Relaxed structures: I4/mmm In(110) on Pm-3m TiIr3(100)

5 cells of In(110) on 4 of TiIr3(100), with [1-13] along [010]; the film is strained by +3.9% and +2.9% in the plane and −5.3% along its normal. The learned potential PET-MAD placed the film on the substrate, for up to three pairs of terminations. DFT then relaxed up to 6 Å on each side of the interface, with the rest of the substrate held and the rest of the film rigid, and the same atoms of each slab alone.

The interface (In25Ir36Ti12), relaxed in r2SCAN+rVV10:
73
Lattice="7.6816 0 0 0 7.6816 0 0 0 33.6" pbc="T T F"
Ir 1.925 1.917 6.521
Ir 5.765 1.917 6.521
Ir 1.925 5.758 6.521
Ir 5.765 5.758 6.521
Ti 0.004 -0.001 6.626
Ti 3.844 -0.001 6.626
Ti 0.004 3.84 6.626
Ti 3.844 3.84 6.626
Ir 1.922 -0.001 8.418
Ir 5.763 -0.001 8.418
Ir 0.003 1.917 8.417
Ir 3.844 1.917 8.417
Ir 1.922 3.84 8.418
Ir 5.763 3.84 8.418
Ir 0.003 5.758 8.417
Ir 3.844 5.758 8.417
Ir 1.919 1.919 10.341
Ir 5.76 1.919 10.341
Ir 1.919 5.76 10.341
Ir 5.76 5.76 10.341
Ti 3.838 0 10.402
Ti 7.679 0 10.402
Ti 3.838 3.841 10.402
Ti 7.679 3.841 10.402
Ir 3.841 1.917 12.262
Ir 7.68 1.915 12.258
Ir 1.917 3.838 12.261
Ir 5.762 3.841 12.261
Ir -0.001 5.764 12.257
Ir 3.838 5.762 12.261
Ir 1.915 7.681 12.257
Ir 5.764 7.68 12.258
Ir 1.896 1.895 14.2
Ir 5.783 1.895 14.201
Ti 3.84 3.839 14.201
Ti 7.68 3.839 14.182
Ir 1.895 5.781 14.2
Ir 5.783 5.783 14.2
Ti 3.84 7.679 14.182
Ti 7.68 7.68 14.282
Ir 3.842 1.917 16.003
Ir 1.919 3.835 16.003
Ir 5.76 3.841 16.003
Ir 3.837 5.758 16.002
Ir 5.715 0.002 16.107
Ir 0.002 1.966 16.108
Ir 7.676 5.712 16.107
Ir 1.967 7.676 16.107
In 0.002 7.676 18.025
In 2.178 2.161 18.118
In 5.513 2.177 18.117
In 2.165 5.498 18.114
In 5.497 5.512 18.113
In 5.341 0.015 20.332
In 7.643 5.293 20.332
In 0.033 2.285 20.357
In 2.33 7.617 20.364
In 3.843 3.828 20.491
In 0.014 0.034 22.959
In 3.087 1.57 22.959
In 6.159 3.106 22.959
In 1.55 4.643 22.959
In 4.623 6.179 22.959
In 5.392 0.796 25.171
In 0.783 2.333 25.171
In 3.856 3.869 25.171
In 6.928 5.405 25.171
In 2.32 6.942 25.171
In 0.015 0.032 27.384
In 3.088 1.569 27.384
In 6.16 3.105 27.384
In 1.552 4.641 27.384
In 4.624 6.178 27.384

The strained slab of I4/mmm In(110) alone (In25), relaxed in r2SCAN+rVV10:
25
Lattice="7.6816 0 0 0 7.6816 0 0 0 22.4" pbc="T T F"
In 3.064 1.498 6.502
In 6.137 3.034 6.502
In 1.528 4.571 6.502
In 4.6 6.107 6.502
In 7.673 7.643 6.502
In 5.369 0.732 8.875
In 0.76 2.268 8.875
In 3.832 3.804 8.875
In 6.905 5.34 8.875
In 2.296 6.877 8.875
In 3.065 1.5 11.203
In 6.138 3.036 11.203
In 1.529 4.572 11.203
In 4.601 6.108 11.203
In 7.674 7.645 11.203
In 5.37 0.726 13.415
In 0.761 2.262 13.415
In 3.834 3.799 13.415
In 6.907 5.335 13.415
In 2.298 6.871 13.415
In 3.066 1.498 15.627
In 6.139 3.035 15.627
In 1.53 4.571 15.627
In 4.603 6.107 15.627
In 7.675 7.643 15.627

The interface (In25Ir36Ti12), relaxed in r2SCAN+rVV10:
73
Lattice="7.6816 0 0 0 7.6816 0 0 0 34.56" pbc="T T F"
Ir 0.002 1.923 6.966
Ir 3.843 1.923 6.966
Ir 1.926 3.839 6.966
Ir 5.767 3.839 6.966
Ir 0.002 5.763 6.966
Ir 3.843 5.763 6.966
Ir 1.926 7.68 6.966
Ir 5.767 7.68 6.966
Ti 0.002 0.002 8.792
Ti 3.843 0.002 8.792
Ir 1.921 1.919 8.771
Ir 5.762 1.919 8.771
Ti 0.002 3.843 8.792
Ti 3.843 3.843 8.792
Ir 1.921 5.76 8.771
Ir 5.762 5.76 8.771
Ir 1.921 0 10.716
Ir 5.762 0 10.716
Ir 0.002 1.92 10.716
Ir 3.842 1.92 10.716
Ir 1.921 3.841 10.716
Ir 5.762 3.841 10.716
Ir 0.002 5.761 10.716
Ir 3.842 5.761 10.716
Ir 1.922 1.92 12.616
Ir 5.762 1.92 12.605
Ti 0.012 3.851 12.602
Ti 3.832 3.851 12.602
Ir 1.922 5.761 12.628
Ir 5.763 5.761 12.616
Ti 0.011 7.671 12.602
Ti 3.831 7.672 12.601
Ir 0.012 1.921 14.542
Ir 3.831 1.92 14.543
Ir 5.761 3.851 14.543
Ir 5.762 7.67 14.542
Ir 1.922 3.851 14.601
Ir 0.012 5.76 14.602
Ir 3.831 5.76 14.6
Ir 1.922 7.671 14.6
Ti 3.89 0.046 16.327
Ti 7.635 0.049 16.324
Ti 3.889 3.794 16.328
Ti 7.635 3.792 16.326
Ir 5.762 1.92 16.394
Ir 1.922 1.919 16.481
Ir 5.762 5.762 16.482
Ir 1.923 5.761 16.586
In 1.933 0.252 18.593
In 1.905 3.59 18.596
In 4.101 5.75 18.605
In 7.441 5.778 18.585
In 5.769 1.934 18.93
In 0.385 1.209 21.01
In 3.54 2.859 21.006
In 6.6 4.238 21.006
In 4.951 7.395 21.015
In 1.92 5.86 21.056
In 2.71 0.471 23.355
In 5.783 2.008 23.355
In 1.174 3.544 23.355
In 4.247 5.08 23.355
In 7.319 6.617 23.355
In 0.407 1.234 25.567
In 3.479 2.77 25.567
In 6.552 4.307 25.567
In 1.943 5.843 25.567
In 5.016 7.379 25.567
In 2.712 0.47 27.78
In 5.784 2.006 27.78
In 1.175 3.543 27.78
In 4.248 5.079 27.78
In 7.32 6.615 27.78
